Relaxed structures: Fm-3m Ir(100) on F-43m InAs(100)

5 cells of Ir(100) on 2 of InAs(100), with [031] along [001]; the film is strained by +0.5% and +0.5% in the plane and −0.3% along its normal. The learned potential PET-MAD placed the film on the substrate, for up to three pairs of terminations. DFT then relaxed up to 6 Å on each side of the interface, with the rest of the substrate held and the rest of the film rigid, and the same atoms of each slab alone.

The interface (As16In16Ir35), relaxed in r2SCAN+rVV10:
67
Lattice="4.3047 4.3047 0 -4.3047 4.3047 0 0 0 50.4" pbc="T T F"
As 2.148 4.309 6.809
In 2.151 2.656 8.725
In 2.152 5.948 8.739
As 0.004 2.158 10.179
As -0.005 6.462 10.178
In -4.281 4.311 11.726
In -0.024 4.31 11.726
As -2.152 4.305 13.238
As 2.152 4.305 13.238
In -2.152 2.152 14.76
In 2.152 2.152 14.76
As 0 2.152 16.282
As 0 6.457 16.282
In 0 0 17.804
In 0 4.305 17.804
As -2.152 4.305 19.326
As 2.152 4.305 19.326
In -2.152 2.152 20.848
In 2.152 2.152 20.848
As 0 2.152 22.37
As 0 6.457 22.37
In 0 0 23.892
In 0 4.305 23.892
As -2.152 4.305 25.414
As 2.152 4.305 25.414
In -2.199 2.2 26.938
In -2.114 6.415 26.934
As -0.007 2.101 28.406
As 0.009 6.29 28.509
In 3.778 4.216 29.88
In 0.641 4.017 30.152
As -2.08 4.802 30.692
Ir 2.324 4.784 32.215
Ir 1.435 2.202 32.295
Ir -1.125 3.059 32.275
Ir -3.72 3.901 32.32
Ir -0.27 5.66 32.305
Ir -0.282 1.331 34.13
Ir 0.585 3.93 34.137
Ir 1.464 6.488 34.131
Ir -1.152 7.367 34.148
Ir -1.986 4.785 34.161
Ir 1.439 2.196 36.06
Ir -1.128 3.057 36.056
Ir -3.715 3.914 36.056
Ir 2.309 4.78 36.051
Ir -0.271 5.654 36.062
Ir -0.273 1.338 37.97
Ir 0.588 3.921 37.97
Ir -1.995 4.782 37.97
Ir 1.449 6.504 37.97
Ir -1.134 7.365 37.97
Ir 1.449 2.197 39.894
Ir -1.134 3.058 39.894
Ir -3.716 3.919 39.894
Ir 2.31 4.78 39.894
Ir -0.273 5.641 39.894
Ir -0.272 1.334 41.817
Ir 0.589 3.917 41.817
Ir -1.993 4.778 41.817
Ir 1.45 6.5 41.817
Ir -1.133 7.361 41.817
Ir 1.453 2.194 43.631
Ir -1.13 3.055 43.631
Ir -3.713 3.916 43.631
Ir 2.314 4.777 43.631
Ir -0.269 5.638 43.631

The strained slab of Fm-3m Ir(100) alone (Ir35), relaxed in r2SCAN+rVV10:
35
Lattice="4.3047 4.3047 0 -4.3047 4.3047 0 0 0 25.6" pbc="T T F"
Ir 1.454 2.179 7.14
Ir -1.128 3.041 7.14
Ir -3.711 3.903 7.14
Ir 2.316 4.763 7.139
Ir -0.267 5.623 7.14
Ir -0.27 1.32 8.954
Ir 0.592 3.903 8.953
Ir -1.991 4.764 8.954
Ir 1.452 6.486 8.952
Ir -1.131 7.347 8.952
Ir 1.451 2.183 10.878
Ir -1.132 3.043 10.878
Ir -3.715 3.904 10.878
Ir 2.312 4.765 10.878
Ir -0.271 5.626 10.878
Ir -0.271 1.324 12.799
Ir 0.59 3.907 12.799
Ir -1.992 4.768 12.799
Ir 1.451 6.489 12.799
Ir -1.131 7.351 12.799
Ir 1.451 2.183 14.724
Ir -1.131 3.044 14.724
Ir -3.714 3.905 14.724
Ir 2.312 4.766 14.724
Ir -0.271 5.627 14.724
Ir -0.269 1.32 16.647
Ir 0.592 3.903 16.647
Ir -1.991 4.764 16.647
Ir 1.452 6.486 16.647
Ir -1.13 7.347 16.647
Ir 1.455 2.18 18.461
Ir -1.128 3.041 18.461
Ir -3.711 3.902 18.461
Ir 2.316 4.763 18.461
Ir -0.267 5.623 18.461

The interface (As16In16Ir35), relaxed in r2SCAN+rVV10:
67
Lattice="4.3047 4.3047 0 -4.3047 4.3047 0 0 0 50.4" pbc="T T F"
In -4.298 4.301 7.666
As -1.806 4.308 7.791
As 1.816 4.307 7.791
In -2.152 2.154 9.39
In 2.153 2.156 9.392
As 0 2.145 10.926
As 0 6.464 10.928
In 0 0 12.436
In 0 4.305 12.436
As -2.152 4.305 13.958
As 2.152 4.305 13.958
In -2.152 2.152 15.48
In 2.152 2.152 15.48
As 0 2.152 17.002
As 0 6.457 17.002
In 0 0 18.524
In 0 4.305 18.524
As -2.152 4.305 20.046
As 2.152 4.305 20.046
In -2.152 2.152 21.568
In 2.152 2.152 21.568
As 0 2.152 23.09
As 0 6.457 23.09
In 0 0 24.612
In 0 4.305 24.612
As -2.176 4.281 26.101
As 2.181 4.365 26.175
In 2.146 2.157 27.598
In -2.196 2.218 27.788
As 0.079 2.589 29.276
In -0.218 5.488 29.365
As -3.603 3.939 29.8
Ir -0.227 1.302 31.339
Ir 0.684 3.858 31.344
Ir -1.922 4.728 31.427
Ir 1.529 6.444 31.4
Ir -1.061 7.312 31.384
Ir 2.378 4.721 33.248
Ir 1.521 2.15 33.253
Ir -1.059 3.012 33.263
Ir -3.653 3.864 33.263
Ir -0.189 5.592 33.255
Ir -0.203 1.28 35.166
Ir 0.658 3.866 35.16
Ir -1.925 4.734 35.162
Ir 1.535 6.451 35.17
Ir -1.068 7.304 35.166
Ir 1.522 2.145 37.077
Ir -1.061 3.006 37.077
Ir -3.644 3.867 37.077
Ir 2.383 4.728 37.077
Ir -0.2 5.589 37.077
Ir -0.2 1.283 39.001
Ir 0.661 3.865 39.001
Ir -1.922 4.726 39.001
Ir 1.522 6.448 39.001
Ir -1.061 7.309 39.001
Ir 1.523 2.142 40.924
Ir -1.06 3.003 40.924
Ir -3.642 3.863 40.924
Ir 2.384 4.724 40.924
Ir -0.199 5.585 40.924
Ir -0.196 1.279 42.738
Ir 0.665 3.862 42.738
Ir -1.918 4.723 42.738
Ir 1.526 6.445 42.738
Ir -1.057 7.306 42.738
